Relaxed structures: OsPt on amorphous SiO2

The learned potential PET-MAD made the oxide and the electrode by melting and quenching. DFT then relaxed the atoms toward forces of 0.1 eV/Å.

A periodic stack of oxide and electrode (O68Os42Pt41Si34), relaxed in r2SCAN:
185
Lattice="10.5 0 0 0 10.5 0 0 0 26.3111" pbc="T T T"
Si 5.303 1.438 0.038
Si 2.149 7.663 0.147
O 6.426 8.068 0.203
O 1.676 6.111 0.281
O 3.899 2.133 0.388
Si 4.956 8.811 0.355
O 8.906 9.192 0.352
O 8.209 3.542 0.567
Si 2.689 2.937 1.091
Si 7.809 8.266 1.071
O 6.394 1.705 1.192
O 1.741 8.639 1.381
O 8.614 6.926 1.59
Si 7.72 2.456 1.74
O 1.685 1.977 1.909
O 4.62 8.991 1.916
O 8.826 1.316 2.13
O 3.305 4.025 2.137
O 7.28 8.974 2.416
Si 1.489 9.228 2.897
O 10.414 9.736 2.895
Si 5.774 9.134 3.002
Si 8.89 6.576 3.146
O 7.305 3.153 3.157
Si 9.492 0.505 3.4
O 2.275 0.06 3.456
Si 1.654 1.585 3.484
O 10.049 5.475 3.643
O 5.781 0.084 3.68
Si 3.437 4.001 3.764
O 7.498 6.132 3.848
O 2.063 8.006 3.816
O 0.123 1.512 4.044
O 5.475 7.939 4.013
O 4.929 3.594 4.2
O 9.548 7.692 4.201
O 2.464 2.766 4.271
O 3.108 5.5 4.32
O 8.333 0.118 4.5
Si 6.444 3.174 4.549
Si 2.616 6.942 4.917
Si 6.755 0.235 4.984
Si 10.225 6.423 5.03
O 6.519 1.781 5.399
Si 7.455 5.829 5.458
O 7.042 4.281 5.573
Si 5.427 8.024 5.622
O 1.187 6.561 5.681
O 3.81 7.633 5.839
O 6.159 9.502 5.947
O 9.004 5.988 6.07
O 6.4 6.836 6.167
Pt 10.201 2.563 7.159
Pt 0.138 10.335 7.319
Os 2.1 1.712 7.913
Pt 2.679 9.759 7.859
Pt 5.556 3.692 8.182
Pt 8.5 1.029 8.499
Os 3.06 3.841 8.47
Pt 9.162 6.161 8.55
Pt 8.627 8.822 8.542
Pt 1.414 6.057 8.633
Pt 4.545 1.173 8.803
Os 8.532 3.562 8.873
Pt 4.519 6.074 9.157
Pt 4.592 8.79 9.222
Os 0.652 8.657 9.32
Os 0.605 3.642 9.436
Os 0.499 0.924 9.677
Os 6.817 7.428 9.95
Pt 6.656 10.223 9.854
Os 6.65 2.342 10.111
Os 6.78 4.987 10.081
Os 2.541 2.192 10.508
Os 2.498 10.061 10.496
Os 2.483 7.439 10.55
Pt 2.628 4.862 10.765
Os 9.344 7.444 10.775
Os 9.297 2.233 10.938
Os 9.324 4.933 10.86
Pt 9.179 10.066 10.965
Pt 4.736 0.814 11.532
Pt 4.889 3.737 11.529
Os 4.799 7.533 11.497
Os 0.77 8.815 11.943
Os 0.801 3.473 12.047
Pt 0.788 6.173 12.078
Pt 7.406 3.724 12.331
Pt 7.004 8.942 12.267
Os 1.109 0.851 12.392
Pt 7.315 1.084 12.447
Pt 7.093 6.342 12.464
Pt 3.159 9.426 12.938
Pt 3.152 2.355 13.143
Pt 3.738 5.676 13.107
Pt 9.401 7.607 13.541
Pt 9.412 4.95 13.608
Pt 9.39 10.223 13.617
Pt 9.569 2.317 13.723
Os 5.18 7.781 13.943
Pt 5.378 10.453 14.029
Pt 5.716 2.704 14.085
Pt 1.722 7.406 14.202
Pt 1.523 4.542 14.428
Os 5.81 5.359 14.694
Os 1.101 9.82 14.904
Pt 7.4 8.892 15.047
Os 1.452 1.949 15.091
Os 7.522 1.08 15.292
Os 7.845 3.672 15.431
Os 3.852 3.837 15.4
Os 7.971 6.388 15.444
Os 10.464 6.238 15.729
Os 3.578 6.398 15.689
Os 3.864 1.275 15.754
Pt 3.671 9.097 15.766
Os 9.896 0.839 15.996
Os 10.429 3.663 16.407
Os 5.784 7.381 16.535
Os 5.887 2.459 16.69
Pt 9.677 8.774 16.67
Os 5.834 10.306 16.685
Os 1.663 8.024 16.838
Os 1.887 0.273 17.037
Os 6.707 5.051 17.219
Pt 2.392 2.895 17.431
Os 1.696 5.568 17.468
Pt 4.238 4.896 17.741
Pt 7.931 0.854 17.833
Os 8.848 6.417 17.8
Os 8.379 3.345 17.882
Pt 7.431 8.61 18.067
Pt 0.07 1.871 18.375
Os 10.3 4.605 18.75
Pt 0.523 7.196 19.014
O 3.265 9.888 20.042
O 3.238 2.232 20.287
O 4.537 4.719 20.286
O 7.762 0.562 20.41
O 4.911 7.472 20.417
O 9.87 9.161 20.538
Si 4.431 8.999 20.805
Si 2.853 0.766 20.873
O 5.72 2.437 20.878
O 5.524 10.213 20.925
O 1.24 0.665 21.009
Si 4.308 3.243 21.004
Si 6.422 1.037 21.234
Si 4.829 6.045 21.248
Si 8.5 9.839 21.209
Si 0.29 10.029 21.636
O 7.432 8.829 21.905
O 6.127 5.572 22.178
O 9.444 0.144 22.321
O 3.55 6.098 22.259
O 3.839 8.726 22.298
O 3.589 0.766 22.351
O 3.766 3.561 22.518
O 6.995 1.258 22.743
O 1.079 9.132 22.709
Si 3.997 9.986 23.295
Si 3.479 4.927 23.39
Si 6.83 8.77 23.437
O 5.581 9.826 23.721
Si 6.194 5.778 23.84
O 6.169 7.385 23.866
Si 7.322 1.782 24.234
O 8.322 3.055 24.227
O 2.059 5.008 24.166
O 8.209 8.922 24.254
Si 1.324 9.408 24.29
O 4.779 5.151 24.379
O 2.83 10.037 24.434
O 7.434 5.299 24.806
O 0.065 10.251 24.881
O 5.894 2.067 24.965
O 1.335 8.039 25.109
O 8.114 0.758 25.207
Si 9.008 9.929 25.229
Si 8.537 4.19 25.379
O 10.078 4.783 25.372
Si 1.215 4.906 25.576
O 3.747 7.881 26.114
O 5.057 10.345 26.157
O 1.766 3.561 26.251

A periodic stack of oxide and electrode (O68Os42Pt41Si34), relaxed in r2SCAN:
185
Lattice="10.5 0 0 0 10.5 0 0 0 27.1817" pbc="T T T"
O 0.911 6.658 0.087
O 2.261 4.415 0.678
O 4.897 9.171 0.894
Si 6.341 8.495 1.092
O 9.605 8.287 1.24
Si 3.834 10.337 1.218
Si 0.084 7.019 1.437
O 7.415 9.622 1.503
O 9.767 5.653 1.779
O 1.271 2.122 1.899
O 2.571 9.579 1.898
O 9.643 0.371 1.982
O 4.531 1.008 2.074
Si 2.076 3.557 2.066
Si 8.889 9.445 2.135
O 6.198 7.342 2.256
O 1.078 7.486 2.643
Si 10.384 1.649 2.657
O 9.493 3.034 2.698
O 3.492 3.276 2.767
Si 10.045 4.556 2.949
O 3.639 7.343 2.934
Si 2.379 8.376 2.965
O 1.163 4.435 3.08
Si 4.324 1.997 3.339
Si 5.127 7.716 3.416
O 8.698 8.897 3.66
O 5.297 9.354 3.714
O 5.732 2.571 3.914
O 0.19 1.099 4.153
O 9.446 5.213 4.26
O 3.429 1.162 4.426
O 2.317 9.114 4.402
O 6.939 4.835 5.017
O 5.379 7.395 5.017
Si 6.288 3.323 5.275
Si 8.522 8.732 5.267
Si 5.508 9.032 5.328
Si 2.907 10.368 5.26
Si 8.393 5.472 5.44
Si 0.073 0.611 5.699
O 8.475 7.124 5.673
O 7.049 9.35 5.784
O 7.534 2.447 5.889
O 9.663 9.737 5.882
O 4.254 9.787 6.06
O 1.625 0.314 6.167
O 5.045 3.357 6.28
O 9.97 1.879 6.514
O 8.957 4.503 6.657
Si 8.711 2.854 6.967
Pt 4.675 1.861 7.565
Pt 1.289 4.476 7.618
Pt 6.685 8.995 8.333
Pt 5.409 6.037 8.867
Pt 8.341 2.547 9.229
Pt 3.038 3.132 9.238
Pt 5.892 3.423 9.237
Pt 2.719 6.005 9.199
Pt 3.518 0.505 9.445
Os 6.156 0.772 9.416
Pt 7.989 5.26 9.459
Os 0.073 5.648 9.478
Pt 0.412 2.901 9.55
Pt 3.842 8.371 9.635
Pt 0.803 0.249 9.668
Pt 1.048 8.089 9.672
Pt 8.881 7.711 9.798
Pt 8.637 10.431 9.765
Os 6.258 7.83 10.439
Pt 4.324 4.677 10.959
Os 4.771 2.06 11.342
Os 1.742 4.577 11.33
Os 2.056 1.89 11.443
Os 9.608 4.252 11.478
Os 5.294 9.897 11.482
Os 9.804 1.6 11.575
Pt 6.887 3.846 11.678
Pt 2.557 9.69 11.652
Os 7.197 1.145 11.767
Pt 2.827 7.003 11.837
Pt 10.41 9.292 11.806
Os 0.173 6.603 11.869
Os 7.752 9.048 11.923
Os 7.972 6.347 12.006
Pt 5.345 6.412 12.444
Os 3.38 3.48 13.138
Os 0.752 3.203 13.289
Os 1.041 0.586 13.43
Pt 3.717 0.844 13.45
Os 8.525 2.842 13.577
Pt 8.946 0.129 13.742
Os 5.894 2.505 13.722
Pt 4.339 8.508 13.725
Os 1.751 5.588 13.751
Os 9.642 5.241 13.882
Os 9.38 7.847 13.858
Os 6.239 10.341 13.9
Os 6.902 7.669 13.965
Pt 1.618 8.375 13.968
Os 6.92 4.94 14.099
Os 4.498 5.141 14.735
Os 7.506 1.449 15.571
Pt 10.195 1.758 15.571
Os 2.133 0.705 15.658
Os 0.328 6.874 15.709
Pt 3.284 3.14 15.832
Pt 0.746 4.202 15.807
Os 8.233 6.466 15.785
Os 7.72 9.353 15.83
Os 10.442 9.44 15.751
Os 4.886 0.924 15.909
Os 8.522 3.834 15.999
Pt 2.888 6.732 15.965
Pt 5.599 7.255 16.127
Os 3.462 9.219 16.085
Os 5.877 3.4 16.18
Os 4.512 5.17 17.336
Os 5.714 9.511 17.487
Os 1.573 2.365 17.606
Os 0.103 8.239 17.825
Os 7.515 2.333 17.938
Pt 7.098 5.094 17.87
Pt 9.855 5.746 17.917
Pt 0.18 0.306 18.011
Pt 2.034 5.075 18.037
Pt 7.901 7.725 18.05
Os 9.864 3.167 18.136
Pt 3.213 0.355 18.16
Pt 2.572 8.075 18.24
Pt 8.169 10.368 18.242
Pt 3.897 2.943 18.648
Pt 5.224 7.284 18.74
Os 5.712 0.941 18.872
O 10.029 3.62 20.158
O 5.867 0.386 20.709
Si 3.428 2.937 20.9
O 5.473 6.435 20.971
O 7.879 4.895 21.133
O 10.104 8.819 21.123
O 10.347 1.132 21.209
O 1.832 2.935 21.298
Si 9.461 4.696 21.315
Si 0.281 2.667 21.359
O 10.167 6.143 21.501
O 4.03 4.286 21.59
Si 6.942 6.108 21.69
O 7.896 7.399 21.784
O 3.965 1.761 21.879
Si 4.971 0.517 22.045
Si 9.518 7.557 21.974
Si 10.371 10.205 21.977
Si 4.686 5.574 22.214
O 10.015 3.65 22.446
O 4.013 9.713 22.396
O 1.327 10.034 22.638
O 6.151 5.467 22.986
O 9.079 10.247 22.982
O 3.607 6.276 23.149
O 5.98 0.801 23.294
Si 2.717 9.711 23.396
O 9.78 7.881 23.569
O 2.543 8.325 24.224
Si 8.901 9.138 24.179
O 2.973 0.388 24.439
O 10.277 1.977 24.443
O 7.439 8.484 24.389
Si 3.46 7.037 24.575
Si 6.088 0.979 24.897
O 4.932 7.572 25.003
O 7.601 1.506 25.271
O 4.851 1.906 25.45
Si 6.202 8.466 25.443
Si 9.198 1.201 25.468
O 9.353 10.052 25.463
O 5.817 10.033 25.593
Si 3.337 1.309 25.691
Si 0.558 2.742 25.711
O 2.789 6.011 25.652
O 2.139 2.393 25.778
O 0.599 4.37 25.853
O 9.959 1.98 26.733
Si 1.66 5.353 26.65
O 6.74 7.857 26.844
O 3.278 0.454 27.034

A periodic stack of oxide and electrode (O68Os42Pt41Si34), relaxed in r2SCAN:
185
Lattice="10.5 0 0 0 10.5 0 0 0 27.5646" pbc="T T T"
Si 2.35 5.014 0.055
O 0.032 1.752 0.31
Si 1.067 9.24 0.303
O 0.789 5.182 0.497
Si 10.253 6.437 0.494
O 0.572 7.79 0.757
O 3.191 4.195 1.196
O 5.614 7.915 1.211
Si 3.267 2.565 1.364
O 9.116 6.376 1.621
O 1.064 10.221 1.585
Si 0.586 1.265 1.77
O 4.506 1.897 2.14
O 1.896 2.139 2.123
O 6.302 10.334 2.245
Si 6.136 8.71 2.523
O 9.931 1.405 2.903
Si 5.617 1.113 3.011
O 7.566 8.061 3.007
Si 8.711 6.89 3.095
O 6.581 2.307 3.55
O 4.896 8.532 3.57
O 8.127 5.566 3.809
O 10.076 7.274 3.924
O 2.614 10.101 4.248
O 5.046 0.44 4.376
Si 9.744 1.858 4.462
O 9.794 3.487 4.479
O 3.841 4.269 4.649
Si 4.152 9.594 4.556
O 1.505 5.489 4.909
Si 8.799 4.68 4.98
Si 6.914 2.529 5.131
O 0.451 1.099 5.233
O 8.276 1.52 5.206
Si 0.36 6.615 5.221
Si 1.948 0.488 5.491
O 7.503 3.957 5.624
O 2.936 1.78 5.672
Si 2.947 5.277 5.668
Si 3.906 3.065 5.803
O 5.472 2.525 5.948
O 9.647 5.707 5.928
O 1.057 7.785 6.066
O 4.09 8.987 6.053
O 3.334 6.721 6.236
Si 2.6 8.261 6.706
O 1.933 9.957 6.729
O 3.163 4.107 6.869
Pt 9.047 1.868 7.715
Pt 5.845 9.277 7.768
Pt 8.547 9.833 8.184
Pt 5.386 1.338 8.438
Pt 6.372 5.622 8.494
Pt 9.057 5.2 8.606
Pt 10.337 7.815 8.73
Os 7.294 3.243 8.791
Pt 2.703 1.553 8.995
Pt 2.557 7.843 9.032
Pt 0.522 10.428 8.997
Pt 0.224 3.142 9.321
Os 7.718 7.662 9.327
Pt 4.808 3.682 9.589
Os 0.941 5.581 9.609
Os 5.263 7.706 9.781
Os 4.088 9.976 9.842
Os 6.749 9.904 10.132
Pt 8.944 1.22 10.328
Pt 3.581 5.958 10.601
Os 6.413 1.938 10.827
Pt 2.305 3.741 10.89
Os 8.332 3.908 10.882
Os 9.32 6.456 10.886
Os 9.331 9.088 10.932
Os 1.755 9.402 11.068
Os 6.298 5.464 11.18
Pt 1.146 1.437 11.301
Os 3.883 1.636 11.267
Os 1.165 7.111 11.55
Os 6.915 8 11.792
Os 3.97 8.259 12.088
Os 4.502 4.123 12.321
Pt 0.101 4.633 12.334
Os 5.387 10.378 12.283
Os 7.894 0.105 12.44
Pt 9.458 2.248 12.784
Os 2.934 10.487 13.035
Pt 6.94 3.202 13.092
Pt 0.196 10.33 13.114
Pt 7.991 5.736 13.177
Os 2.786 5.881 13.189
Pt 9.708 7.823 13.234
Os 5.277 6.443 13.384
Pt 2.12 3.298 13.648
Pt 4.563 1.956 13.817
Os 1.804 8.246 13.879
Pt 7.028 8.064 14.469
Pt 6.306 0.101 14.685
Os 9.428 4.05 14.713
Pt 4.264 8.798 14.71
Pt 0.641 6.03 14.779
Pt 8.873 9.854 14.926
Os 0.317 1.811 15.043
Os 4.251 4.471 15.011
Os 8.136 1.942 15.122
Os 6.952 4.47 15.402
Os 1.906 10.334 15.408
Os 3.014 6.68 15.655
Pt 8.71 6.403 15.775
Os 2.931 2.132 15.95
Os 5.524 6.568 16.004
Os 0.348 8.376 16.016
Pt 5.625 2.172 16.222
Os 1.219 3.959 16.162
Pt 5.947 9.183 17.044
Os 10.211 0.192 17.059
Os 9.588 2.837 17.079
Os 7.703 0.69 17.191
Pt 3.849 0.066 17.277
Os 5.531 4.465 17.523
Pt 8.49 8.741 17.456
Os 8.065 4.576 17.665
Os 3.089 5.02 17.672
Os 1.437 6.969 17.755
Pt 4 7.515 17.949
Os 1.708 9.431 17.855
Pt 1.397 1.828 18.125
Pt 3.933 2.598 18.347
Pt 6.687 6.869 18.293
Pt 9.454 6.56 18.371
Pt 0.734 4.508 18.578
Pt 6.794 2.541 18.691
O 7.344 1.073 20.362
O 9.731 2.073 20.815
O 9.817 9.904 20.87
Si 8.876 0.718 21.041
O 10.343 7.174 21.156
O 0.405 4.484 21.395
O 5.471 10.222 21.637
Si 6.586 0.877 21.856
Si 10.055 8.623 21.878
Si 10.211 3.099 21.96
Si 0.41 5.968 22.112
O 8.087 0.57 22.48
O 1.883 6.444 22.614
O 8.646 8.441 22.621
O 3.531 8.541 22.64
O 5.933 1.936 22.91
O 0.698 2.24 22.927
O 8.952 3.558 22.904
O 0.856 8.83 22.87
Si 4.818 9.459 22.936
Si 2.17 7.914 23.277
O 9.945 5.873 23.425
O 6.085 8.626 23.495
Si 7.663 8.562 23.877
O 4.362 0.136 23.968
Si 9.363 4.537 24.152
Si 5.233 1.471 24.328
Si 0.586 2.321 24.548
O 7.819 7.231 24.718
O 8.085 9.805 24.806
O 0.125 3.84 24.901
O 2.382 7.754 24.881
O 4.381 2.675 24.967
O 9.978 1.368 25.209
O 1.974 1.871 25.191
O 8.165 4.792 25.202
O 6.253 1.03 25.491
Si 8.052 6.246 25.936
Si 3.115 2.683 25.976
Si 7.298 10.451 26.057
O 2.585 4.179 26.246
O 4.687 7.888 26.202
Si 3.09 7.792 26.349
O 9.481 6.503 26.64
Si 9.863 0.821 26.722
O 0.046 9.855 26.773
O 6.727 9.22 26.902
O 8.293 0.732 27.046
O 6.819 6.49 26.952
Si 5.953 7.85 27.206
O 2.522 9.067 27.175
O 2.869 6.488 27.271
O 3.377 1.972 27.406

A periodic stack of oxide and electrode (O68Os42Pt41Si34), relaxed in r2SCAN:
185
Lattice="10.5 0 0 0 10.5 0 0 0 26.7478" pbc="T T T"
O 6.938 5.579 0.193
Si 8.197 4.566 0.252
Si 5.391 5.973 0.482
O 3.535 2.616 0.647
O 0.955 3.333 0.704
O 9.572 5.289 0.697
O 9.566 10.156 1.044
O 7.977 3.344 1.29
O 1.575 5.863 1.263
O 5.219 7.359 1.303
Si 4.214 8.624 1.305
Si 0.423 4.721 1.373
O 4.791 4.812 1.424
Si 4.378 3.315 1.827
O 2.797 8.153 1.917
O 5.703 2.412 2.03
O 0.138 7.936 1.957
Si 1.552 7.185 2.212
O 4.854 9.809 2.187
Si 9.993 9.351 2.379
Si 7.175 2.808 2.584
O 0.137 4.519 2.961
O 3.391 3.428 3.099
O 8.636 9.267 3.252
O 0.64 10.042 3.284
O 8.052 1.653 3.357
O 7.932 6.74 3.637
O 6.917 3.97 3.7
O 1.546 6.632 3.748
Si 5.127 9.96 3.755
O 1.264 1.948 3.85
Si 7.721 8.299 4.141
O 5.574 0.962 4.179
O 6.221 8.86 4.212
Si 2.438 2.971 4.306
Si 0.741 5.312 4.254
Si 0.771 0.56 4.527
O 3.717 9.827 4.544
Si 8.485 1.499 4.944
O 1.762 4.283 4.986
O 9.827 0.707 5.193
O 9.999 5.755 5.196
Si 8.509 6.362 5.151
O 3.325 2.083 5.318
Si 7.188 3.869 5.297
O 8.565 3.027 5.498
O 8.336 7.923 5.642
Si 3.325 0.471 5.652
O 1.741 0.127 5.772
Si 5.868 1.328 5.751
O 7.377 0.758 5.895
O 5.963 2.969 5.949
O 7.44 5.354 5.852
O 4.708 0.531 6.578
Pt 4.657 4.143 7.876
Pt 5.646 6.817 8.087
Pt 10.034 4.014 8.183
Pt 1.253 6.383 8.241
Os 2.076 3.98 8.57
Pt 7.438 5.06 8.785
Pt 3.156 8.157 8.794
Pt 3.433 1.689 8.894
Pt 9.429 0.379 8.97
Pt 1.518 10.127 9.08
Pt 7.418 8.842 9.165
Pt 5.023 10.03 9.282
Os 0.776 2.105 9.529
Os 6.086 2.851 9.529
Os 3.783 5.693 9.618
Pt 10.017 8.427 9.676
Os 9.743 5.918 9.778
Os 8.662 2.742 9.982
Os 7.186 0.631 10.369
Os 5.211 7.672 10.417
Os 1.532 5.559 10.777
Pt 2.89 3.289 10.906
Os 5.866 5.016 10.878
Os 7.685 6.893 10.868
Os 1.854 8.072 11.049
Os 4.809 1.372 11.185
Pt 2.045 0.717 11.447
Os 9.488 0.94 11.641
Pt 0.222 3.398 11.737
Os 8.502 4.719 11.804
Os 7.013 2.552 11.955
Os 10.083 7.028 12.035
Os 8.423 9.165 12.034
Pt 3.966 9.454 12.11
Pt 3.895 6.42 12.281
Os 0.398 9.455 12.508
Os 6.324 0.162 12.841
Pt 4.675 3.66 12.815
Pt 6.148 8.072 12.756
Pt 2.16 4.476 13.3
Pt 6.491 5.52 13.364
Os 3.712 1.344 13.545
Pt 0.857 1.538 13.739
Pt 8.922 2.89 13.733
Pt 1.729 7.162 13.748
Os 10.159 5.312 13.837
Pt 8.7 0.203 14.245
Pt 8.402 7.364 14.195
Os 2.278 9.821 14.242
Os 4.225 8.169 14.581
Pt 6.506 1.979 14.66
Pt 0.025 8.766 15.112
Os 6.585 9.211 15.195
Pt 5.046 4.243 15.324
Os 8.044 4.749 15.336
Os 2.581 2.796 15.442
Os 4.591 0.23 15.505
Os 1.484 5.163 15.692
Os 6.271 6.637 15.823
Pt 10.498 2.818 15.982
Os 1.421 0.595 16.199
Os 9.786 6.387 16.25
Os 3.73 6.323 16.314
Os 2.439 8.647 16.459
Os 8.396 8.53 16.655
Pt 9.48 0.408 16.864
Os 6.81 3.229 16.991
Os 4.912 8.518 17.049
Pt 6.721 0.701 17.168
Pt 4.356 2.294 17.278
Os 3.41 0.059 17.768
Pt 2.816 4.406 17.821
Os 5.424 5.133 17.786
Os 8.066 5.224 17.78
Os 1.49 6.744 17.771
Pt 0.079 4.58 17.963
Pt 8.828 2.554 18.205
Os 6.904 7.406 18.305
Pt 0.787 9.386 18.343
Pt 9.625 7.215 18.81
Pt 8.348 9.581 18.937
Pt 3.194 8.372 19.101
Pt 5.681 9.611 19.173
O 5.462 4.643 19.903
O 3.156 2.819 20.846
O 0.357 3.775 20.898
Si 4.209 4.106 20.916
O 7.995 3.847 20.978
O 2.917 5.132 21.082
Si 6.605 4.664 21.178
O 9.504 1.58 21.316
O 0.5 9.689 21.297
Si 1.917 3.823 21.388
Si 9.419 3.201 21.504
O 6.919 6.189 21.618
O 9.25 7.478 21.735
Si 10.327 0.463 22.138
O 5.392 3.993 22.089
Si 10.241 8.616 22.309
Si 7.961 6.956 22.598
O 1.823 3.621 22.991
O 9.422 9.895 23.013
O 0.883 1.165 23.14
O 9.35 3.472 23.093
O 7.391 8.267 23.334
O 0.687 7.887 23.396
O 2.846 5.84 23.712
O 8.408 5.882 23.71
Si 9.269 4.619 24.224
Si 1.816 4.689 24.182
O 4.046 8.076 24.201
O 5.716 10.12 24.395
O 0.284 5.116 24.504
Si 7.052 9.153 24.642
Si 1.165 0.766 24.691
O 1.842 9.802 24.732
Si 3.413 6.761 24.894
Si 1.103 8.366 24.899
Si 4.86 9.006 25.236
O 10.293 0.754 25.536
O 2.111 1.776 25.463
O 8.512 4.003 25.506
O 8.104 9.961 25.515
O 2.48 4.237 25.571
O 2.062 7.308 25.641
O 6.229 8.171 25.663
O 10.285 8.591 25.798
O 4.481 6.074 25.884
Si 9.55 9.986 26.191
Si 2.244 2.968 26.524
O 4.016 9.283 26.577

A periodic stack of oxide and electrode (O68Os42Pt41Si34), relaxed in r2SCAN:
185
Lattice="10.5 0 0 0 10.5 0 0 0 27.4511" pbc="T T T"
O 5.467 4.142 0.19
Si 0.498 5.83 0.246
O 1.113 1.561 0.462
Si 0.177 2.903 0.627
O 4.384 7.719 0.639
O 7.144 9.35 0.736
O 0.732 4.38 0.942
O 0.667 9.485 0.937
O 0.051 6.935 1.35
Si 5.378 4.873 1.607
O 6.63 5.979 1.711
O 9.593 2.671 1.82
O 3.882 5.47 1.803
Si 3.733 7.093 1.965
Si 0.772 8.248 1.988
O 2.287 7.741 2.24
Si 7.31 9.872 2.229
O 6.215 0.61 2.257
O 8.807 10.422 2.529
O 5.968 4.085 2.946
Si 7.118 5.285 3.136
O 8.639 4.766 3.174
O 4.64 7.426 3.227
Si 9.433 3.36 3.281
O 7.028 8.68 3.316
O 0.114 8.79 3.383
Si 5.398 0.859 3.605
Si 9.892 10.215 3.736
O 0.583 0.853 3.889
O 4.028 1.686 3.886
O 0.405 3.479 3.985
Si 5.954 7.704 4.089
O 4.955 9.869 4.091
O 8.606 2.402 4.274
O 6.803 6.322 4.332
O 6.434 1.395 4.707
Si 0.781 2.167 4.88
O 9.02 10.419 5.118
Si 3.572 1.538 5.474
Si 8.821 1.481 5.611
O 2.217 2.352 5.563
O 5.281 8.006 5.602
Si 4.783 9.555 5.686
O 3.415 10.445 5.938
O 10.277 1.97 6.151
Si 6.201 1.359 6.327
O 4.765 2.162 6.436
O 5.916 10.277 6.605
O 7.707 1.753 6.767
Pt 5.583 6.146 7.76
Pt 7.373 8.294 8.034
Pt 0.894 4.997 8.546
Pt 9.422 6.726 8.49
Pt 1.246 1.471 8.811
Os 2.972 3.498 9.046
Pt 1.281 7.937 9.063
Pt 3.164 10.084 9.145
Pt 4.974 1.769 9.205
Pt 3.3 6.096 9.252
Pt 5.101 8.284 9.404
Pt 7.064 10.48 9.514
Pt 9.375 9.045 9.646
Os 5.362 4.437 9.747
Os 7.123 6.385 9.773
Pt 7.417 2.793 9.897
Pt 9.49 1.124 10.2
Os 9.261 4.809 10.193
Os 0.869 3.378 10.603
Os 1.121 9.971 10.755
Os 2.805 1.6 10.862
Pt 1.099 6.053 11.095
Pt 3.067 8.163 11.141
Os 4.912 10.395 11.226
Os 3.301 4.308 11.396
Os 6.804 8.526 11.427
Os 5.11 6.4 11.538
Os 5.306 2.586 11.674
Os 7.121 4.716 11.75
Pt 9.034 6.942 11.708
Pt 7.274 0.803 12.086
Pt 9.172 3.065 12.151
Pt 9.374 9.608 12.326
Pt 0.694 1.396 12.549
Os 1.031 8.116 12.828
Os 2.707 10.146 12.851
Pt 1.028 4.157 13.12
Os 3.042 6.373 13.161
Os 4.772 8.509 13.162
Pt 3.226 2.485 13.377
Os 5.009 4.654 13.424
Os 6.831 6.744 13.454
Os 5.118 0.56 13.739
Pt 6.99 2.9 13.842
Os 8.908 5.173 13.813
Os 7.137 9.309 13.98
Pt 8.985 1.172 14.264
Os 9.306 7.778 14.33
Os 0.481 9.968 14.513
Pt 0.865 6.179 14.75
Os 2.596 8.324 14.91
Pt 0.835 2.281 15.137
Os 2.976 4.535 15.141
Os 4.645 6.576 15.23
Pt 2.918 0.48 15.364
Pt 4.869 2.66 15.497
Os 6.844 4.993 15.56
Os 5.038 9.25 15.655
Os 6.786 0.839 15.814
Os 8.933 3.53 15.788
Os 7.034 7.59 15.961
Os 8.787 9.649 16.055
Os 9.151 6.028 16.32
Os 0.446 8.058 16.525
Pt 0.803 4.337 16.85
Os 0.712 0.098 16.963
Pt 2.464 6.389 17.006
Os 9.195 1.463 17.134
Os 4.717 4.756 17.131
Os 6.819 3.036 17.202
Pt 2.982 2.803 17.385
Pt 4.878 0.679 17.631
Pt 3.26 8.841 17.552
Os 8.631 8.042 18.003
Pt 6.931 5.87 18.055
Pt 5.917 8.482 18.185
Pt 7.487 0.002 18.251
Os 0.59 2.276 18.411
Pt 9.012 4.039 18.352
Os 10.468 6.411 18.47
Pt 2.473 0.566 18.759
Pt 4.346 6.54 18.794
Pt 0.768 8.93 18.925
O 8.209 3.847 20.404
O 0.416 5.507 20.492
O 0.493 2.639 20.558
Si 9.976 4.021 20.578
O 1.716 7.905 21.64
O 1.709 0.269 21.667
Si 1.138 6.336 21.782
Si 0.772 1.611 21.865
Si 7.974 4.372 21.936
O 9.786 0.883 22.032
O 7.88 5.989 21.983
O 8.797 8.441 21.99
O 9.571 4.007 22.247
O 2.259 5.243 22.241
Si 1.587 9.339 22.487
Si 9.265 9.906 22.6
O 6.712 3.698 22.661
O 10.426 6.517 22.808
Si 8.88 6.998 22.77
O 1.534 2.67 22.906
O 4.056 3.419 23.211
Si 2.51 3.977 23.262
O 0.158 9.407 23.296
O 7.876 10.251 23.322
Si 5.589 3.113 23.691
O 2.65 9.487 23.692
O 5.937 1.52 23.881
O 8.458 6.828 24.321
Si 7.26 0.743 24.413
O 2.24 4.73 24.712
O 8.458 1.801 24.759
O 1.717 7.488 24.972
O 5.804 3.802 25.122
Si 2.211 9.048 25.195
Si 2.456 6.128 25.53
O 4.037 6.482 25.672
O 7.046 10.368 25.76
Si 8.576 6.519 25.902
O 1.183 10.085 25.929
O 6.013 8.075 26.107
O 3.553 9.056 26.082
Si 8.807 1.994 26.326
O 7.471 5.396 26.329
Si 6.605 4.032 26.496
O 9.97 5.899 26.45
Si 4.497 7.811 26.497
O 8.499 8.03 26.508
O 9.989 3.051 26.606
Si 7.215 9.006 26.636
O 9.423 0.583 26.948
O 7.471 2.71 26.928
O 1.963 6.081 27.07
Si 0.488 0.159 27.294
